Relaxed point defects in YSc3O6 (Ia-3)

Each is one defect in a periodic cell, named by the atoms that it adds and removes. Nearby atoms may have rearranged, and its site needn't be the most stable one. Unless it was free, the lattice is the bulk crystal's, which may come from another functional.

One interstitial H atom (HO24Sc12Y4, net moment 1 μB), relaxed in r2SCAN with the lattice free:
41
Lattice="-5.0219 -5.0288 5.0218 5.0149 -5.0149 -5.0149 5.0219 -5.0218 5.0288" pbc="T T T"
Sc 2.808 -5.023 -2.505
O 6.054 -8.542 -1.321
O 3.991 -6.499 -1.305
O 1.484 -8.72 -1.018
O 3.522 -3.69 -1.05
Y 0.012 -10.046 0.028
Y 5.022 -10.023 -0.001
Sc 7.529 -7.831 0.022
Sc 2.509 -7.229 0.007
O 3.526 -8.718 1.035
O 1.444 -3.694 1.015
O -1.023 -8.549 1.332
O 1.029 -6.507 1.33
O 1.332 -11.078 1.508
O 6.346 -9.01 1.496
O 3.695 -6.078 1.511
O -1.321 -4.001 1.501
Sc 5.028 -7.534 2.225
Sc -0.004 -2.509 2.212
Sc 2.814 -10.035 2.526
Sc 2.212 -5.017 2.509
Sc 5.015 -12.563 2.828
Sc 0.004 -7.533 2.821
O 6.338 -11.074 3.542
O -1.319 -6.053 3.543
O 1.316 -9.015 3.551
O 3.699 -4.013 3.589
O 3.993 -8.561 3.709
O 6.057 -6.515 3.717
O 3.525 -11.378 4.001
O 1.498 -6.34 3.998
Y 5.005 -10.058 5.033
Sc 2.517 -7.832 5.027
Sc -2.498 -7.236 5.033
Y -0.019 -10.026 5.053
O 1.482 -11.362 6.064
O 3.544 -6.348 6.062
H -1.396 -8.649 6.43
O 1.061 -8.546 6.36
O -1.004 -6.468 6.356
Sc 2.212 -10.05 7.546

One interstitial Co atom (CoO48Sc24Y8, net moment 2 μB), relaxed in r2SCAN with the lattice free:
81
Lattice="-10.0572 0.0109 -0.0109 0.0109 -10.0572 0.0109 0.0109 -0.0109 10.0572" pbc="T T T"
Sc -2.498 -7.864 0.02
Sc -7.529 -2.203 0.005
Sc -7.515 -7.233 0.113
O -6.499 -8.743 1.032
O -3.525 -6.359 1.018
O -8.553 -3.702 0.997
O -1.473 -1.327 1.006
O -0.998 -8.569 1.317
O -9.033 -6.503 1.317
O -3.997 -3.547 1.31
O -6.039 -1.494 1.316
O -3.677 -9.038 1.488
O -6.338 -6.059 1.496
O -1.311 -4.013 1.472
O -8.717 -1.023 1.467
Sc -4.987 -7.548 2.197
Sc 0.004 -2.516 2.187
Sc -7.848 -4.999 2.498
Sc -2.816 -5.023 2.5
Sc -7.213 -0.025 2.494
Sc -2.188 -0.012 2.503
Sc -0.006 -7.545 2.816
Sc -5.007 -2.519 2.815
O -8.712 -9.023 3.507
O -1.316 -6.055 3.525
O -6.343 -4.001 3.525
O -3.693 -1.023 3.53
O -6.017 -8.579 3.685
O -3.995 -6.524 3.696
O -9.022 -3.531 3.676
O -1.007 -1.489 3.692
O -1.467 -8.733 3.996
O -8.551 -6.339 3.97
O -3.531 -3.709 3.996
O -6.508 -1.322 3.994
Sc -7.535 -7.849 4.889
Y -10.035 -10.042 5.019
Sc -2.494 -7.229 4.994
Y -5.023 -5.035 5.014
Y 0.011 -5.031 5.014
Sc -7.532 -2.822 4.986
Sc -2.503 -2.203 5.007
Y -5.019 -0.004 5.023
O -1.478 -3.703 6.038
O -8.563 -1.334 6.017
O -3.496 -8.739 6.053
O -6.526 -6.361 6.075
O -8.974 -8.54 6.345
O -1.022 -6.526 6.333
O -6.043 -3.523 6.337
O -3.985 -1.494 6.343
O -6.335 -9.001 6.536
O -3.675 -6.044 6.497
O -8.727 -3.987 6.498
O -1.307 -1.025 6.508
Sc -4.879 -7.562 7.227
Sc -0.01 -2.525 7.213
Co -7.519 -7.546 7.53
Sc -2.187 -5.014 7.528
Sc -7.217 -4.906 7.514
Sc -7.833 -0.13 7.535
Sc -2.806 -0.033 7.531
Sc -0.103 -7.542 7.843
Sc -4.983 -2.521 7.847
O -8.704 -6.091 8.524
O -1.307 -9.059 8.573
O -3.686 -4.021 8.552
O -6.323 -1.049 8.55
O -3.96 -8.578 8.737
O -6.064 -6.553 8.715
O -1.007 -3.552 8.717
O -9.007 -1.512 8.711
O -8.513 -8.731 8.985
O -1.485 -6.365 9.018
O -6.487 -3.702 9.032
O -3.515 -1.343 9.021
Y -5.004 -5.05 10.041
Y -10.031 -5.031 10.026
Y -10.026 0 10.034
Y -5.004 -0.016 10.046
Sc -2.49 -2.843 10.053

One interstitial Cu atom (CuO48Sc24Y8), relaxed in r2SCAN with the lattice free:
81
Lattice="-10.0623 -0.0011 0.0011 -0.0011 -10.0623 0.0011 -0.0011 -0.0011 10.0623" pbc="T T T"
Sc -2.522 -7.866 0.008
Sc -7.548 -7.235 0.02
Y -5.04 -5.04 0.003
Y -0.007 -5.04 0.001
Sc -2.501 -2.844 0.028
Y -0.008 -0.01 0.001
Sc -7.559 -2.216 0.082
O -6.527 -8.745 1.015
O -3.545 -6.365 1.025
O -8.578 -3.718 1.029
O -1.494 -1.333 1.032
O -1.031 -8.578 1.326
O -9.043 -6.53 1.329
O -4.009 -3.544 1.319
O -6.049 -1.494 1.321
O -3.711 -9.048 1.487
O -6.362 -6.071 1.49
O -1.334 -4.013 1.49
O -8.737 -1.037 1.499
Sc -5.026 -7.555 2.202
Sc -0.025 -2.519 2.195
Sc -2.208 -10.059 2.516
Sc -7.235 -10.047 2.509
Sc -7.873 -5.068 2.496
Sc -2.833 -5.046 2.516
Sc -0.014 -7.555 2.827
Sc -5.007 -2.517 2.811
O -8.737 -9.038 3.537
O -1.332 -6.064 3.539
O -6.361 -4.012 3.51
O -3.706 -1.027 3.541
O -6.056 -8.581 3.702
O -4.015 -6.526 3.706
O -9.061 -3.565 3.677
O -1.019 -1.498 3.705
O -1.493 -8.744 4.009
O -8.574 -6.359 4.005
O -3.542 -3.707 3.998
O -6.526 -1.331 3.976
Sc -7.547 -2.856 4.856
Sc -7.546 -7.851 5.002
Sc -2.522 -7.241 5.02
Y -5.03 -5.033 5.026
Y -0.008 -5.042 5.034
Sc -2.514 -2.206 5.007
Y -10.061 -0.004 5.024
Y -5.041 -0.013 5.035
O -6.523 -6.361 6.044
O -3.548 -8.74 6.05
O -1.505 -3.709 6.059
O -8.559 -1.328 6.059
O -6.065 -3.531 6.35
O -9.042 -8.55 6.357
O -1.039 -6.528 6.356
O -3.982 -1.498 6.353
O -6.36 -9.016 6.521
O -3.712 -6.053 6.522
O -8.747 -4.009 6.532
O -1.327 -1.021 6.516
Sc -5.014 -7.548 7.229
Sc -0.088 -2.531 7.238
Cu -7.35 -2.321 7.344
Sc -2.818 -10.041 7.54
Sc -7.885 -9.896 7.542
Sc -2.202 -5.059 7.542
Sc -7.245 -5.122 7.555
Sc -0.036 -7.535 7.867
Sc -4.862 -2.518 7.878
O -1.326 -9.043 8.568
O -8.747 -6.069 8.573
O -3.683 -4.033 8.588
O -6.356 -1.037 8.553
O -4.005 -8.576 8.731
O -6.066 -6.539 8.732
O -1.035 -3.55 8.74
O -9.038 -1.509 8.741
O -1.497 -6.368 9.037
O -6.538 -3.718 9.032
O -3.516 -1.333 9.035
O -8.595 -8.716 9.057
Y -5.032 -0.002 10.055

One interstitial C atom (CO48Sc24Y8), relaxed in r2SCAN with the lattice free:
81
Lattice="-10.0332 0.0091 -0.0057 0.0091 -10.0804 0.0316 0.0057 -0.0316 10.0747" pbc="T T T"
Sc -7.534 -7.238 0.039
Y -0.052 -5.065 0.035
Y -5.055 -0.003 0.001
O -8.612 -3.662 0.975
O -1.524 -1.336 1.035
O -6.529 -8.745 1.075
O -3.543 -6.382 1.057
O -1.071 -8.61 1.348
O -4.009 -3.556 1.336
O -6.072 -1.49 1.339
O -9.037 -6.522 1.407
O -6.35 -6.045 1.392
O -3.727 -9.06 1.526
O -1.356 -4.02 1.525
O -8.748 -1.002 1.502
Sc -5.076 -7.574 2.238
Sc -0.035 -2.505 2.21
Sc -7.814 -4.909 2.439
Sc -2.85 -5.053 2.532
Sc -7.228 -0.003 2.539
Sc -2.264 -0.037 2.521
Sc -0.128 -7.632 2.803
Sc -5.036 -2.526 2.82
O -6.346 -3.928 3.535
O -8.718 -8.973 3.59
O -1.341 -6.114 3.558
O -3.713 -1.074 3.56
O -5.974 -8.737 3.728
O -4.016 -6.568 3.725
O -9.035 -3.471 3.706
O -1.068 -1.507 3.715
O -7.17 -6.442 3.8
O -1.523 -8.791 4.023
O -3.56 -3.762 4.035
O -6.546 -1.328 4.035
C -8.383 -6.295 4.1
Y -5.111 -5.114 5.011
Y -0.103 -4.993 5.027
Sc -7.548 -2.825 5.041
Sc -2.543 -2.249 5.044
Y -0.026 -0.028 5.038
Sc -2.546 -7.282 5.074
Y -5.013 -0.064 5.062
Sc -7.441 -8.021 5.184
O -3.522 -8.788 6.116
O -1.524 -3.722 6.094
O -8.583 -1.361 6.082
O -6.488 -6.45 6.223
O -1.046 -6.545 6.379
O -6.072 -3.6 6.369
O -3.998 -1.547 6.384
O -9.027 -8.683 6.45
O -3.719 -6.092 6.523
O -8.744 -4.061 6.513
O -1.336 -1.061 6.537
O -6.324 -9.126 6.61
Sc -5.016 -7.583 7.301
Sc -0.02 -2.556 7.262
Sc -7.252 -5.084 7.587
Sc -2.226 -5.08 7.567
Sc -7.873 -0.047 7.587
Sc -2.826 -0.042 7.57
Sc -0.013 -7.596 7.881
Sc -5.042 -2.572 7.863
O -1.335 -9.082 8.617
O -8.735 -6.107 8.629
O -3.701 -4.031 8.576
O -6.364 -1.082 8.594
O -9.036 -1.518 8.749
O -4.002 -8.632 8.79
O -6.043 -6.587 8.788
O -1.035 -3.593 8.765
O -8.563 -8.785 9.095
O -1.529 -6.409 9.058
O -6.516 -3.747 9.055
O -3.55 -1.364 9.058
Sc -2.547 -7.908 10.093
Y -5.008 -5.086 10.061
Sc -2.531 -2.863 10.078
Sc -7.54 -2.233 10.066
Y -0.024 -0.041 10.071

One interstitial N atom (NO48Sc24Y8, net moment 1 μB), relaxed in r2SCAN with the lattice free:
81
Lattice="-10.0158 -0.0144 0.004 -0.0144 -10.0785 -0.0275 -0.004 0.0275 10.0741" pbc="T T T"
Sc -2.555 -7.864 -0.002
Y -5.007 -5.002 0.02
Y -0.033 -5.033 -0.001
Sc -2.546 -2.811 0.003
Sc -7.539 -2.239 0.006
Y -0.094 -0.071 0.007
Sc -7.457 -7.14 0.093
O -3.53 -6.359 1.046
O -8.567 -3.713 1.045
O -6.515 -8.697 1.149
O -1.526 -1.341 1.055
O -1.055 -8.597 1.307
O -3.997 -3.518 1.343
O -6.067 -1.464 1.322
O -3.737 -9.053 1.449
O -9.029 -6.492 1.368
O -6.339 -6.031 1.514
O -1.342 -4.005 1.498
O -8.739 -1.03 1.503
Sc -5.028 -7.564 2.228
Sc -0.028 -2.516 2.229
Sc -7.259 -10.069 2.52
Sc -2.249 -10.066 2.496
Sc -7.863 -5.027 2.546
Sc -2.828 -5.026 2.53
Sc -0.033 -7.547 2.812
Sc -5.039 -2.497 2.82
O -1.348 -6.063 3.55
O -6.359 -3.993 3.548
O -3.702 -1.038 3.533
O -8.74 -9.044 3.561
O -6.051 -8.563 3.718
O -4.014 -6.518 3.718
O -9.025 -3.559 3.718
O -1.043 -1.478 3.726
O -1.548 -8.737 3.983
O -8.563 -6.369 4.02
O -3.551 -3.704 4.017
O -6.51 -1.326 4.011
Y -5.018 -10.064 4.994
Y -0.066 -10.052 5.033
Sc -7.536 -7.884 5.044
Sc -2.555 -7.239 5.029
Y -5.048 -5.034 5.035
Y -0.025 -5.029 5.038
Sc -7.533 -2.832 5.033
Sc -2.532 -2.208 5.039
O -8.58 -1.36 6.028
O -3.551 -8.733 6.062
O -6.532 -6.375 6.078
O -1.521 -3.701 6.072
O -6.357 -9.085 6.406
O -9.037 -8.604 6.408
O -1.067 -6.511 6.358
O -6.059 -3.547 6.372
O -4.002 -1.481 6.37
O -3.729 -6.057 6.529
O -8.731 -4.021 6.539
O -1.352 -1.016 6.555
Sc -5.083 -7.539 7.238
Sc -0.037 -2.522 7.245
Sc -2.859 -10.059 7.542
Sc -7.821 -0.09 7.496
Sc -7.219 -5.029 7.578
Sc -2.256 -5.006 7.555
Sc -0.103 -7.494 7.826
Sc -5.031 -2.505 7.856
O -1.351 -9.007 8.565
O -8.715 -6.105 8.602
O -3.708 -3.963 8.593
O -6.353 -1.1 8.559
O -4.03 -8.546 8.725
O -5.976 -6.383 8.733
O -9.027 -1.524 8.745
O -7.239 -8.643 8.781
O -1.063 -3.518 8.751
O -1.53 -6.331 9.029
N -8.509 -8.805 9.143
O -6.537 -3.699 9.068
O -3.569 -1.272 9.068
Y -5.148 -9.988 10.002
